Relaxed structures from a DFT study of these cases:
- an O vacancy with added S near the interface of amorphous SiO2 on amorphous InGaZnO4 (model 2)
- an O vacancy near the interface of amorphous SiO2 on amorphous InGaZnO4 (model 2)

They can include metastable forms and reference structures, such as a clean host or a free molecule. Learned potentials proposed many of the starting structures, and made any amorphous part.

A periodic cell (Ga20In20O149SSi35Zn20, charge +3, net moment 1 μB), relaxed in r2SCAN:
245
Lattice="11 0 0 0 11 0 0 0 26.7144" pbc="T T T"
O 3.569 9.044 0.14
Zn 8.929 0.97 0.249
O 6.938 1.322 0.206
Zn 10.509 3.333 0.452
O 7.209 3.852 0.576
O 6.652 6.852 0.646
Zn 5.765 0.045 0.911
O 6.799 9.434 0.878
O 9.702 10.396 1.075
Ga 2.512 10.499 1.13
Zn 2.92 7.603 1.322
Zn 0.659 5.987 1.43
Zn 2.22 2.579 1.61
O 9.377 2.344 1.709
O 4.057 6.138 1.748
S 9.841 7.408 1.741
O 4.167 0.021 1.826
O 0.767 4.083 1.8
O 1.414 9.083 1.753
O 8.96 5.952 1.906
O 1.539 0.841 2.091
Zn 10.5 0.766 2.477
In 8.269 9.379 2.469
In 5.825 6.667 2.581
In 7.847 3.359 2.701
O 3.205 3.281 3.042
O 1.613 6.711 2.977
O 6.473 2.042 3.435
In 3.067 5.291 3.442
O 7.414 7.695 3.539
Ga 4.549 10.229 3.502
O 6.864 5.099 3.632
Ga 1.528 8.486 3.634
O 8.881 10.993 3.569
O 3.472 8.744 3.655
O 6.377 10.22 3.719
In 0.23 3.688 3.818
Ga 8.58 6.081 3.934
Zn 4.657 2.412 3.978
Zn 1.887 0.783 4.183
O 0.186 1.705 4.222
O 9.252 4.186 4.2
O 3.818 0.617 4.471
Ga 7.257 0.747 4.536
O 4.59 6.386 4.452
O 0.867 9.995 4.551
O 9.863 6.936 4.844
O 1.565 4.7 5.144
Zn 10.057 0.159 5.163
Zn 6.872 8.696 5.225
O 4.496 3.793 5.443
Ga 5.801 5.187 5.359
O 1.768 7.792 5.532
Ga 3.699 7.799 5.464
O 8.624 1.446 5.652
O 5.013 9.082 5.935
O 8.306 9.644 6.14
O 6.171 0.985 6.229
Ga 2.774 3.649 6.189
O 6.67 6.76 6.218
O 2.45 1.819 6.33
In 0.221 6.367 6.257
In 9.11 3.281 6.434
O 7.079 4.229 6.386
Ga 1.083 9.492 6.43
In 4.249 0.165 6.522
O 0.001 -0.001 6.878
O 3.926 6.72 7.01
O 9.566 5.223 7.205
O 2.681 9.907 7.24
Zn 7.887 0.407 7.329
Zn 6.242 2.694 7.314
Ga 0.941 1.469 7.417
O 10.98 3.027 7.403
Ga 7.786 5.806 7.368
Zn 5.519 7.749 7.511
O 10.909 8.367 7.51
Ga 9.078 8.864 7.596
O 2.819 4.16 7.932
O 8.078 2.282 8.14
O 1.049 6.111 8.265
Ga 2.963 6.009 8.381
O 8.367 7.372 8.402
O 4.441 0.648 8.583
Zn 0.101 4.434 8.761
O 8.364 10.122 8.813
Zn 3.348 2.521 8.863
O 5.408 3.09 8.986
O 5.417 8.762 9.045
O 1.701 1.389 9.091
O 7.181 5.284 9.085
In 3.546 9.758 9.163
Ga 0.683 7.855 9.282
O 2.582 7.798 9.536
Ga 8.578 2.692 9.844
O 4.186 5.81 9.793
Ga 5.641 4.665 9.917
Ga 8.713 6.153 9.884
O 9.971 1.532 10.147
O 0.427 9.57 10.111
Zn 9.78 10.611 10.08
O 9.46 4.379 10.19
In 6.999 8.97 10.332
In 5.258 1.372 10.445
O 10.39 7.046 10.384
Ga 0.714 1.965 10.502
O 3.685 2.695 10.828
O 1.024 3.813 10.751
O 3.483 10.641 11.047
O 7.323 2.155 11.11
Ga 3.737 7.108 11.125
O 7.904 7.16 11.206
O 6.058 10.645 11.313
Ga 2.711 3.955 11.634
O 8.67 9.796 11.567
O 5.898 4.769 11.739
In 1.58 10.137 11.744
Zn 10.508 4.505 11.912
O 5.339 7.897 11.857
O 0.895 1.108 12.097
O 2.968 5.721 12.216
O 2.743 8.305 12.238
In 9.601 8.069 12.31
In 7.535 0.414 12.524
O 10.854 6.316 12.537
Zn 6.901 3.412 12.666
In 4.407 9.678 12.746
In 6.691 6.417 12.783
Zn 1.524 7.092 13.146
O 0.332 8.965 13.327
O 2.534 3.447 13.392
O 6.124 1.895 13.494
O 8.106 4.737 13.478
O 10.366 3.511 13.621
O 9 0.779 13.816
O 2.426 10.479 13.783
In 0.951 2.085 13.896
O 8.232 7.5 13.865
O 5.646 10.518 14.153
In 3.448 5.067 14.261
O 5.264 6.205 14.387
Si 1.137 9.839 14.496
Si 9.16 4.117 14.576
Si 5.587 1.026 14.768
O 0.154 0.059 14.948
O 2.128 6.533 15.015
Si 9.512 0.004 15.108
O 4.117 1.519 15.24
O 8.933 9.516 15.237
O 8.306 3.034 15.411
Si 8.17 8.112 15.372
O 4.013 8.222 15.581
O 1.615 2.477 15.733
O 9.812 5.095 15.71
Si 5.287 7.223 15.69
O 6.591 8.137 15.746
O 1.437 8.934 15.784
O 6.592 1.173 16.037
Si 2.51 7.763 16.044
O 3.845 3.987 16.138
Si 3.137 2.412 16.152
O 9.186 0.78 16.47
Si 7.99 1.861 16.479
O 8.875 7.305 16.557
O 5.079 6.214 16.936
Si 9.377 5.867 17.084
Si 4.641 4.734 17.412
O 2.549 7.467 17.611
O 3.148 1.963 17.684
O 5.913 3.861 17.784
O 8.201 5.084 17.866
O 8.004 2.428 17.978
O 10.549 6.146 18.158
O 0.734 0.778 18.417
Si 7.386 3.826 18.465
O 3.64 4.804 18.649
Si 2.003 1.765 18.804
Si 2.575 7.896 19.179
O 1.375 3.172 19.288
O 9.852 9.773 19.268
O 2.975 9.439 19.426
Si 10.847 0.044 19.574
Si 10.848 6.537 19.711
O 1.131 7.509 19.764
O 2.883 1.068 19.976
O 3.656 7.028 19.992
O 7.324 3.809 20.067
Si 3.783 5.436 20.144
O 9.916 1.124 20.377
O 9.688 7.416 20.439
O 0.096 5.144 20.519
Si 2.553 10.581 20.508
Si 9.288 8.976 20.607
O 0.956 10.491 20.636
Si 1.235 3.999 20.668
O 5.226 5.192 20.754
O 2.63 4.747 21.033
O 7.699 9.014 20.989
Si 6.514 4.436 21.311
Si 9.374 0.569 21.807
O 0.956 2.911 21.838
O 7.753 0.503 21.937
O 9.812 9.96 21.857
O 7.461 5.518 22.02
O 3.211 10.445 21.954
Si 7.243 9.968 22.244
O 5.995 3.281 22.315
O 5.658 9.787 22.366
O 10.007 1.501 22.969
Si 4.411 10.58 22.993
Si 0.422 2.254 23.19
O 4.937 1.07 23.328
Si 8.275 5.866 23.349
O 8.885 7.373 23.339
O 9.633 4.961 23.386
Si 5.378 2.585 23.605
O 7.85 9.682 23.748
O 1.368 1.189 24.005
O 4.001 3.281 24.186
O 0.412 3.421 24.323
O 0.961 5.956 24.354
Si 8.892 8.614 24.365
O 3.862 9.933 24.374
Si 10.762 4.873 24.503
O 7.386 5.573 24.648
O 6.484 2.73 24.808
O 3.25 7.331 24.814
O 10.331 9.133 24.836
Si 4.028 8.668 25.343
Si 2.162 6.283 25.385
O 5.619 8.364 25.399
Si 1.182 1.203 25.615
Si 3.49 3.417 25.698
O 8.207 8.059 25.783
O 2.842 4.879 25.907
O 10.132 4.92 26.05
O 10.725 1.647 26.185
O 2.333 2.315 26.237
O 1.552 10.746 26.232
Si 6.341 2.773 26.416
In 8.126 5.594 26.512
Si 6.761 8.224 26.501
O 4.736 3.033 26.709
O 1.468 6.994 26.683
In 0.068 9.152 26.709

A periodic cell (Ga20In20O149SSi35Zn20, charge +1, net moment 1 μB), relaxed in r2SCAN:
245
Lattice="11 0 0 0 11 0 0 0 26.7144" pbc="T T T"
O 1.442 6.915 0.019
O 6.918 1.287 0.099
O 3.511 9.068 0.121
Zn 8.902 1.006 0.233
Zn 10.54 3.314 0.53
O 7.173 3.812 0.53
O 6.684 6.841 0.68
Zn 5.758 0.064 0.906
O 6.697 9.399 0.939
O 9.659 10.441 1.073
Ga 2.502 10.521 1.128
Zn 2.843 7.612 1.316
S 9.71 7.487 1.375
Zn 0.449 6.011 1.516
O 9.375 2.306 1.725
Zn 2.236 2.593 1.65
O 4.041 6.198 1.74
O 4.162 0.031 1.826
O 1.421 9.124 1.766
O 0.805 4.085 1.868
O 1.535 0.865 2.086
O 8.981 5.315 2.061
Zn 10.487 0.761 2.495
In 8.249 9.366 2.46
In 5.809 6.663 2.604
In 7.864 3.43 2.668
O 3.341 3.322 2.968
O 1.553 6.743 2.957
O 6.531 2.045 3.417
In 3.011 5.305 3.385
O 7.445 7.669 3.525
Ga 4.549 10.236 3.503
Ga 1.52 8.507 3.638
O 8.895 10.954 3.588
O 6.815 5.097 3.682
O 3.465 8.759 3.673
O 6.378 10.219 3.731
Ga 8.628 6.041 3.84
In 0.165 3.692 3.856
Zn 4.716 2.424 3.973
Zn 1.894 0.802 4.217
O 0.184 1.697 4.223
O 9.216 4.107 4.376
O 3.831 0.634 4.473
Ga 7.282 0.748 4.535
O 4.531 6.365 4.457
O 0.869 10.012 4.569
O 9.965 6.882 4.697
O 1.588 4.682 5.112
Zn 10.063 0.156 5.183
Zn 6.874 8.672 5.216
Ga 5.781 5.179 5.355
O 4.518 3.748 5.476
O 1.763 7.801 5.532
Ga 3.692 7.795 5.47
O 8.626 1.42 5.689
O 5.011 9.084 5.933
O 8.301 9.626 6.124
O 6.169 0.993 6.24
Ga 2.784 3.641 6.179
In 0.207 6.379 6.235
O 6.633 6.761 6.2
O 2.417 1.816 6.314
O 7.045 4.236 6.429
Ga 1.076 9.501 6.442
In 4.254 0.158 6.528
In 9.076 3.301 6.452
O 0.006 0.014 6.904
O 3.928 6.743 7.03
O 9.536 5.29 7.228
O 2.681 9.901 7.245
Zn 7.894 0.422 7.339
Zn 6.222 2.695 7.337
Ga 0.921 1.504 7.431
O 10.959 3.064 7.402
Ga 7.734 5.817 7.373
Zn 5.526 7.774 7.518
O 10.877 8.363 7.475
Ga 9.047 8.861 7.597
O 2.851 4.153 7.922
O 8.078 2.3 8.162
O 1.064 6.108 8.221
Ga 2.97 6.001 8.385
O 8.214 7.426 8.387
O 4.419 0.65 8.593
Zn 0.047 4.487 8.758
O 8.384 10.149 8.806
Zn 3.353 2.53 8.889
O 5.414 3.077 9.027
O 1.685 1.444 9.102
O 7.194 5.259 9.103
O 5.416 8.791 9.053
In 3.526 9.748 9.175
Ga 0.664 7.856 9.261
O 2.576 7.776 9.55
O 4.192 5.801 9.805
Ga 8.731 6.185 9.842
Ga 8.606 2.717 9.859
Ga 5.653 4.662 9.946
O 0.513 9.612 10.049
Zn 9.828 10.588 10.064
O 9.975 1.524 10.17
O 9.495 4.396 10.193
O 10.338 7.091 10.26
In 7.029 8.947 10.322
In 5.265 1.347 10.461
Ga 0.705 2 10.533
O 1.044 3.835 10.804
O 3.69 2.665 10.86
O 7.352 2.16 11.121
Ga 3.715 7.105 11.138
O 3.502 10.624 11.064
O 7.89 7.13 11.198
O 6.099 10.632 11.322
O 8.729 9.745 11.544
Ga 2.732 3.938 11.664
O 5.893 4.752 11.775
In 1.581 10.136 11.758
Zn 10.583 4.685 11.938
O 5.323 7.886 11.861
O 0.927 1.123 12.114
O 2.991 5.706 12.231
In 9.665 7.958 12.275
O 2.724 8.287 12.277
In 7.628 0.4 12.469
Zn 6.923 3.401 12.687
In 6.697 6.424 12.787
In 4.41 9.66 12.763
O 10.793 6.314 12.866
Zn 1.478 7.066 13.174
O 0.323 9.074 13.309
O 2.581 3.443 13.432
O 6.185 1.844 13.489
O 8.088 4.75 13.525
O 10.346 3.473 13.604
O 9.014 0.741 13.848
O 8.172 7.59 13.846
O 2.463 10.499 13.807
In 0.953 2.116 13.909
O 5.633 10.479 14.191
In 3.481 5.095 14.26
O 5.289 6.242 14.417
Si 1.158 9.866 14.495
Si 9.18 4.109 14.571
Si 5.624 0.995 14.763
O 0.191 0.085 15.004
O 2.185 6.521 15.07
Si 9.547 10.997 15.146
O 4.165 1.537 15.228
O 8.985 9.511 15.336
O 8.303 3.037 15.42
Si 8.182 8.123 15.373
O 4.04 8.255 15.629
O 1.653 2.484 15.748
O 9.861 5.027 15.741
Si 5.313 7.254 15.721
O 6.617 8.162 15.821
O 1.45 8.929 15.771
O 6.613 1.154 16.05
Si 3.183 2.423 16.134
O 3.897 3.995 16.143
Si 2.534 7.775 16.055
O 9.211 0.803 16.496
Si 8.001 1.867 16.487
O 8.892 7.255 16.516
O 5.103 6.233 16.963
Si 9.414 5.843 17.072
Si 4.663 4.751 17.421
O 2.555 7.493 17.631
O 3.202 1.963 17.671
O 5.93 3.895 17.847
O 8.246 5.083 17.897
O 7.995 2.433 17.996
O 10.586 6.153 18.145
O 0.775 0.771 18.37
Si 7.414 3.841 18.498
O 3.639 4.824 18.643
Si 2.036 1.767 18.765
O 1.397 3.172 19.247
Si 2.583 7.903 19.195
O 9.885 9.757 19.202
O 2.993 9.444 19.443
Si 10.864 0.043 19.511
Si 10.866 6.533 19.7
O 1.138 7.518 19.785
O 2.897 1.075 19.957
O 3.654 7.031 20.017
O 7.38 3.859 20.107
Si 3.795 5.437 20.142
O 9.916 1.127 20.284
O 9.69 7.411 20.409
O 0.121 5.135 20.501
Si 9.292 8.975 20.542
Si 2.552 10.597 20.501
Si 1.256 3.98 20.64
O 0.954 10.51 20.602
O 5.25 5.212 20.732
O 7.695 9.021 20.89
O 2.651 4.722 21.024
Si 6.51 4.439 21.34
Si 9.355 0.582 21.712
O 7.731 0.519 21.792
O 0.972 2.863 21.78
O 9.799 9.976 21.778
O 3.179 10.468 21.958
Si 7.224 9.988 22.134
O 5.921 3.236 22.246
O 7.381 5.488 22.177
O 5.637 9.792 22.252
O 9.979 1.51 22.878
Si 4.412 10.553 22.967
Si 0.41 2.227 23.137
O 4.954 1.028 23.328
O 9.625 4.997 23.406
O 8.826 7.414 23.356
Si 8.262 5.893 23.458
Si 5.346 2.563 23.57
O 7.833 9.75 23.633
O 1.316 1.15 23.976
O 3.954 3.235 24.138
O 0.413 3.405 24.241
Si 8.839 8.697 24.343
O 3.881 9.879 24.334
O 0.954 5.93 24.366
Si 10.761 4.841 24.51
O 6.466 2.763 24.741
O 7.481 5.628 24.822
O 3.185 7.321 24.826
O 10.285 9.215 24.808
Si 3.984 8.642 25.35
Si 2.133 6.25 25.425
O 5.555 8.286 25.437
Si 1.139 1.202 25.593
Si 3.462 3.377 25.663
O 8.114 8.265 25.745
O 2.858 4.85 25.885
O 10.688 1.666 26.15
O 10.182 4.829 26.057
O 2.294 2.303 26.2
O 1.514 10.754 26.227
Si 6.328 2.76 26.355
Si 6.717 8.211 26.526
O 4.715 2.965 26.645
In 8.241 5.587 26.702
In 0.024 9.191 26.71

A periodic cell (Ga20In20O149SSi35Zn20, charge +2, net moment 2 μB), relaxed in r2SCAN:
245
Lattice="11 0 0 0 11 0 0 0 26.7144" pbc="T T T"
O 1.441 6.922 0.015
O 6.92 1.292 0.106
O 3.523 9.075 0.121
Zn 8.904 1.016 0.228
Zn 10.556 3.318 0.524
O 7.178 3.813 0.537
O 6.695 6.836 0.687
Zn 5.746 0.047 0.856
O 6.696 9.393 0.94
Ga 2.51 10.524 1.122
O 9.658 10.455 1.091
Zn 2.842 7.618 1.297
S 9.723 7.508 1.408
Zn 0.45 6.011 1.5
Zn 2.265 2.597 1.641
O 9.391 2.316 1.731
O 4.036 6.208 1.743
O 4.172 0.038 1.82
O 1.431 9.128 1.77
O 0.827 4.088 1.867
O 1.552 0.871 2.096
O 8.992 5.323 2.064
Zn 10.502 0.771 2.479
In 8.243 9.374 2.46
In 5.811 6.66 2.599
In 7.873 3.435 2.658
O 3.329 3.316 3.012
O 1.534 6.742 2.967
O 6.551 2.06 3.45
In 2.998 5.312 3.369
O 7.44 7.673 3.529
Ga 4.557 10.237 3.487
Ga 1.522 8.509 3.631
O 8.899 10.962 3.608
O 6.822 5.099 3.683
O 3.468 8.761 3.686
O 6.384 10.214 3.74
In 0.175 3.685 3.841
Ga 8.631 6.049 3.837
Zn 4.729 2.423 3.98
Zn 1.908 0.804 4.198
O 0.188 1.692 4.232
O 9.231 4.101 4.382
O 3.842 0.628 4.473
Ga 7.289 0.739 4.537
O 4.526 6.344 4.463
O 0.86 10.011 4.575
O 9.931 6.894 4.744
O 1.588 4.679 5.123
Zn 10.091 0.147 5.167
Zn 6.875 8.662 5.217
Ga 5.794 5.176 5.351
O 4.561 3.716 5.533
O 1.764 7.803 5.538
Ga 3.694 7.785 5.465
O 8.648 1.385 5.723
O 5.013 9.074 5.945
O 8.29 9.618 6.146
O 6.182 0.983 6.238
Ga 2.796 3.64 6.171
In 0.216 6.369 6.233
O 6.633 6.755 6.214
O 2.429 1.815 6.319
In 9.081 3.301 6.441
O 7.072 4.236 6.421
Ga 1.083 9.49 6.446
In 4.262 0.139 6.518
O 0.008 0.008 6.901
O 3.923 6.74 7.035
Zn 7.894 0.399 7.348
Zn 6.189 2.704 7.28
O 9.549 5.277 7.252
O 2.68 9.913 7.258
Ga 0.929 1.499 7.42
O 10.938 3.038 7.425
Ga 7.747 5.815 7.375
Zn 5.52 7.768 7.521
O 10.884 8.36 7.491
Ga 9.055 8.85 7.606
O 2.846 4.14 7.924
O 8.016 2.292 8.162
O 1.067 6.103 8.23
Ga 2.968 5.993 8.385
O 8.231 7.414 8.405
O 4.43 0.66 8.593
Zn 0.038 4.485 8.752
O 8.383 10.139 8.816
Zn 3.374 2.512 8.864
O 5.403 3.088 8.995
O 1.706 1.451 9.095
O 7.191 5.249 9.103
O 5.417 8.794 9.052
In 3.529 9.745 9.178
Ga 0.67 7.851 9.269
O 2.579 7.778 9.557
O 4.18 5.789 9.812
Ga 8.589 2.703 9.857
Ga 8.73 6.167 9.855
Ga 5.652 4.671 9.95
O 9.976 1.522 10.132
O 0.502 9.604 10.064
Zn 9.819 10.585 10.08
O 9.483 4.378 10.203
O 10.348 7.076 10.28
In 7.026 8.932 10.328
In 5.272 1.319 10.472
Ga 0.701 2 10.514
O 3.732 2.704 10.821
O 1.047 3.831 10.791
O 7.331 2.138 11.111
Ga 3.72 7.103 11.141
O 3.511 10.637 11.064
O 7.897 7.123 11.206
O 6.096 10.608 11.332
Ga 2.734 3.955 11.644
O 8.721 9.746 11.554
O 5.899 4.745 11.772
In 1.588 10.138 11.757
Zn 10.567 4.634 11.941
O 5.331 7.878 11.861
O 0.923 1.123 12.093
O 2.987 5.711 12.237
In 9.661 7.976 12.282
O 2.736 8.295 12.274
In 7.597 0.377 12.51
Zn 6.932 3.393 12.684
O 10.834 6.311 12.788
In 6.707 6.411 12.795
In 4.416 9.653 12.774
Zn 1.504 7.077 13.195
O 0.336 9.046 13.312
O 2.612 3.417 13.397
O 6.168 1.854 13.488
O 8.115 4.735 13.498
O 10.372 3.479 13.611
O 9.026 0.758 13.832
O 2.458 10.504 13.797
In 0.973 2.1 13.898
O 8.206 7.556 13.851
O 5.661 10.49 14.178
In 3.486 5.07 14.266
O 5.294 6.222 14.409
Si 1.161 9.861 14.496
Si 9.19 4.107 14.573
Si 5.623 1.003 14.771
O 0.191 0.082 14.988
Si 9.546 0.005 15.134
O 2.188 6.518 15.059
O 4.157 1.518 15.235
O 8.975 9.519 15.294
O 8.316 3.038 15.417
Si 8.194 8.12 15.371
O 4.048 8.244 15.604
O 1.662 2.509 15.727
O 9.858 5.055 15.723
Si 5.319 7.24 15.711
O 6.624 8.15 15.793
O 1.462 8.926 15.767
O 6.618 1.167 16.049
Si 3.185 2.419 16.143
O 3.909 3.985 16.142
Si 2.546 7.771 16.055
O 9.212 0.801 16.487
Si 8.008 1.872 16.492
O 8.91 7.278 16.527
O 5.107 6.226 16.954
Si 9.418 5.854 17.073
Si 4.67 4.746 17.426
O 2.574 7.494 17.627
O 3.187 1.958 17.673
O 5.937 3.889 17.849
O 8.242 5.089 17.877
O 8.01 2.441 17.996
O 10.591 6.146 18.145
O 0.768 0.773 18.373
Si 7.423 3.848 18.5
O 3.641 4.822 18.64
Si 2.028 1.765 18.778
Si 2.592 7.904 19.195
O 9.878 9.759 19.206
O 1.394 3.173 19.254
O 3.001 9.444 19.445
Si 10.861 0.04 19.518
Si 10.871 6.535 19.702
O 1.143 7.52 19.772
O 2.893 1.074 19.963
O 3.66 7.028 20.015
O 7.396 3.871 20.107
Si 3.8 5.435 20.143
O 9.92 1.126 20.295
O 9.694 7.411 20.408
O 0.126 5.14 20.507
Si 9.291 8.974 20.546
Si 2.553 10.593 20.505
Si 1.258 3.983 20.647
O 0.954 10.5 20.6
O 5.257 5.207 20.723
O 7.695 9.018 20.896
O 2.656 4.721 21.026
Si 6.519 4.445 21.339
Si 9.359 0.579 21.722
O 7.734 0.518 21.804
O 0.973 2.871 21.79
O 9.8 9.972 21.785
O 3.175 10.469 21.966
Si 7.222 9.986 22.137
O 5.934 3.242 22.248
O 7.383 5.499 22.177
O 5.635 9.797 22.249
O 9.984 1.505 22.89
Si 4.414 10.56 22.965
Si 0.412 2.228 23.143
O 4.954 1.036 23.329
O 9.622 4.988 23.414
O 8.845 7.41 23.366
Si 8.266 5.894 23.459
Si 5.351 2.568 23.568
O 7.823 9.74 23.639
O 1.325 1.154 23.982
O 3.961 3.243 24.14
O 0.413 3.402 24.256
Si 8.841 8.697 24.345
O 3.894 9.888 24.34
O 0.955 5.932 24.363
Si 10.764 4.843 24.511
O 6.468 2.766 24.746
O 7.48 5.632 24.823
O 3.186 7.328 24.828
O 10.28 9.235 24.815
Si 3.991 8.645 25.346
Si 2.133 6.254 25.419
O 5.559 8.277 25.442
Si 1.145 1.206 25.595
Si 3.467 3.385 25.662
O 8.125 8.256 25.754
O 2.856 4.856 25.89
O 10.194 4.843 26.067
O 10.694 1.665 26.162
O 2.301 2.306 26.21
O 1.515 10.758 26.235
Si 6.329 2.765 26.357
Si 6.724 8.203 26.526
O 4.716 2.976 26.654
In 8.247 5.586 26.696
In 0.019 9.199 26.71

A periodic cell (Ga20In20O149SSi35Zn20, charge +2), relaxed in r2SCAN:
245
Lattice="11 0 0 0 11 0 0 0 26.7144" pbc="T T T"
O 1.444 6.7 0.033
O 6.864 1.198 0.122
O 3.482 9.078 0.056
S 10.823 7.139 0.165
Zn 8.864 1.069 0.254
O 7.124 3.725 0.57
Zn 10.698 3.281 0.653
Zn 5.595 10.946 0.715
O 6.942 6.809 0.76
O 6.542 9.3 0.951
O 9.472 10.392 1.104
Ga 2.415 10.557 1.104
Zn 2.779 7.694 1.335
O 9.395 2.294 1.734
O 4.061 6.32 1.674
O 4.093 0.062 1.794
O 1.459 9.173 1.841
Zn 2.229 2.581 1.876
O 1.423 0.913 1.988
O 9.038 5.339 2.026
O 0.828 4.125 2.062
Zn 10.9 6.146 2.35
In 8.045 9.545 2.483
Zn 10.478 0.789 2.568
In 5.825 6.71 2.576
In 7.896 3.423 2.67
O 3.506 3.406 2.919
O 1.6 6.849 2.93
In 2.985 5.347 3.27
O 6.563 2.099 3.512
O 7.546 7.719 3.462
Ga 4.535 10.325 3.471
O 8.886 0.027 3.622
O 6.808 5.143 3.669
Ga 1.611 8.616 3.668
O 3.531 8.815 3.744
Ga 8.559 5.999 3.804
O 6.364 10.271 3.761
Zn 4.752 2.472 4.044
In 0.138 3.663 4.005
O 0.188 1.669 4.286
O 10.213 6.629 4.289
O 9.152 4.056 4.392
O 4.522 6.366 4.416
O 3.855 0.68 4.524
Zn 1.898 0.85 4.506
Ga 7.312 0.813 4.617
O 0.894 10.051 4.65
O 1.609 4.724 5.129
Zn 6.915 8.691 5.237
Zn 10.02 0.054 5.264
Ga 5.759 5.214 5.36
O 1.798 7.82 5.544
Ga 3.736 7.796 5.478
O 4.535 3.755 5.563
O 8.675 1.419 5.788
O 5.073 9.076 5.982
O 8.457 9.557 6.028
Ga 2.787 3.696 6.222
In 0.256 6.399 6.176
O 6.655 6.808 6.151
O 6.219 1.008 6.293
O 2.354 1.876 6.311
O 7.029 4.285 6.435
In 9.058 3.354 6.493
Ga 1.108 9.521 6.507
In 4.351 0.101 6.568
O 0.027 0.026 6.972
O 9.526 5.419 7.002
O 3.981 6.709 7.017
Zn 6.194 2.761 7.347
Ga 7.745 5.876 7.349
O 2.734 9.899 7.263
Zn 7.942 0.53 7.447
Ga 0.884 1.557 7.471
O 10.941 3.134 7.451
Zn 5.548 7.777 7.548
O 10.892 8.358 7.455
Ga 9.068 8.887 7.605
O 2.813 4.177 7.977
O 8.062 2.396 8.2
O 1.077 6.136 8.213
Ga 2.99 6.047 8.403
O 8.215 7.46 8.386
O 4.438 0.672 8.613
O 8.401 10.187 8.778
Zn 3.369 2.543 8.917
Zn 0.242 4.468 8.867
O 5.402 3.116 9.045
O 1.697 1.473 9.112
O 7.228 5.28 9.078
O 5.428 8.819 9.063
In 3.535 9.773 9.218
Ga 0.675 7.864 9.263
O 2.589 7.784 9.548
O 4.231 5.846 9.806
Ga 8.746 6.207 9.848
Ga 8.638 2.76 9.893
Ga 5.687 4.703 9.945
O 0.532 9.629 10.042
O 9.996 1.538 10.149
Zn 9.837 10.596 10.075
O 9.531 4.432 10.189
O 10.339 7.125 10.259
In 7.003 8.942 10.377
In 5.295 1.383 10.485
Ga 0.724 1.99 10.561
O 1.063 3.844 10.791
O 3.688 2.652 10.89
O 7.376 2.177 11.133
O 3.495 10.631 11.099
Ga 3.733 7.11 11.167
O 7.892 7.128 11.21
O 6.103 10.656 11.333
O 8.729 9.751 11.536
Ga 2.753 3.944 11.688
O 5.915 4.768 11.769
In 1.575 10.126 11.785
O 5.34 7.913 11.877
Zn 10.588 4.693 11.955
O 0.921 1.116 12.137
O 3.022 5.705 12.249
In 9.666 7.965 12.292
O 2.73 8.283 12.293
In 7.63 0.404 12.494
Zn 6.927 3.412 12.698
In 6.699 6.43 12.815
In 4.401 9.674 12.803
O 10.809 6.326 12.862
Zn 1.486 7.077 13.218
O 0.327 9.07 13.335
O 2.544 3.46 13.446
O 6.194 1.852 13.492
O 8.091 4.765 13.522
O 10.337 3.474 13.593
O 9.041 0.756 13.845
O 2.465 10.486 13.833
In 0.935 2.115 13.934
O 8.169 7.61 13.852
O 5.666 10.487 14.198
In 3.461 5.09 14.304
O 5.273 6.246 14.431
Si 1.159 9.863 14.529
Si 9.177 4.115 14.567
Si 5.635 1.006 14.772
O 0.19 0.084 15.025
O 2.181 6.528 15.113
Si 9.544 0.014 15.159
O 4.161 1.53 15.201
O 8.951 9.54 15.338
O 8.299 3.049 15.416
Si 8.179 8.136 15.384
O 9.869 5.036 15.721
Si 5.303 7.245 15.748
O 4.036 8.256 15.673
O 1.654 2.477 15.763
O 6.62 8.136 15.847
O 1.446 8.93 15.806
O 6.609 1.183 16.066
Si 3.186 2.392 16.141
Si 2.531 7.779 16.111
O 3.901 3.963 16.163
O 9.208 0.826 16.503
Si 8 1.893 16.503
O 8.934 7.278 16.504
O 5.074 6.215 16.978
Si 9.426 5.852 17.051
Si 4.653 4.731 17.444
O 3.21 1.868 17.657
O 2.545 7.51 17.69
O 5.931 3.901 17.884
O 8.235 5.117 17.866
O 8.01 2.471 18.006
O 10.61 6.121 18.117
O 0.768 0.672 18.332
Si 7.426 3.881 18.508
Si 2.018 1.683 18.729
O 3.618 4.78 18.655
O 9.889 9.643 19.133
O 1.371 3.105 19.155
Si 2.555 7.85 19.274
Si 10.822 10.96 19.455
O 2.954 9.378 19.593
Si 10.836 6.457 19.69
O 1.107 7.436 19.842
O 2.85 1.02 19.956
O 7.417 3.943 20.118
O 3.621 6.95 20.074
O 9.812 1.02 20.176
Si 3.748 5.353 20.171
O 9.626 7.315 20.368
Si 9.219 8.881 20.445
O 0.061 5.033 20.456
Si 1.2 3.877 20.565
O 0.868 10.495 20.621
Si 2.47 10.579 20.572
O 7.601 8.942 20.702
O 5.18 5.095 20.803
O 2.578 4.621 21.007
Si 6.518 4.434 21.369
Si 9.25 0.487 21.608
O 0.904 2.707 21.649
O 7.628 0.434 21.673
O 9.662 9.874 21.707
O 5.454 9.824 21.907
Si 7.057 9.909 21.912
O 3.021 10.551 22.076
O 7.303 5.543 22.228
O 6.049 3.164 22.262
O 9.879 1.419 22.767
Si 4.392 10.524 22.897
Si 0.331 2.09 23.008
O 5.025 0.946 23.344
O 9.558 4.967 23.385
O 8.871 7.426 23.4
Si 8.243 5.925 23.479
O 7.468 9.564 23.459
Si 5.418 2.49 23.558
O 1.214 1.036 23.896
O 4.013 3.17 24.086
O 0.369 3.292 24.083
Si 8.668 8.801 24.23
O 4.062 9.732 24.265
O 0.893 5.786 24.384
Si 10.69 4.677 24.462
O 9.963 9.674 24.58
O 6.5 2.71 24.768
O 3.089 7.287 24.811
O 7.489 5.701 24.871
Si 2.139 6.107 25.331
Si 3.999 8.545 25.335
Si 1.097 1.211 25.507
O 5.512 8.005 25.529
Si 3.474 3.287 25.597
O 2.936 4.795 25.822
O 8.125 8.393 25.755
O 10.108 4.504 25.98
O 2.256 2.28 26.064
O 10.665 1.618 26.157
O 1.487 10.75 26.153
Si 6.297 2.675 26.372
In 10.764 9.547 26.446
Si 6.745 8.114 26.535
O 4.682 2.857 26.621
In 8.296 5.389 26.698
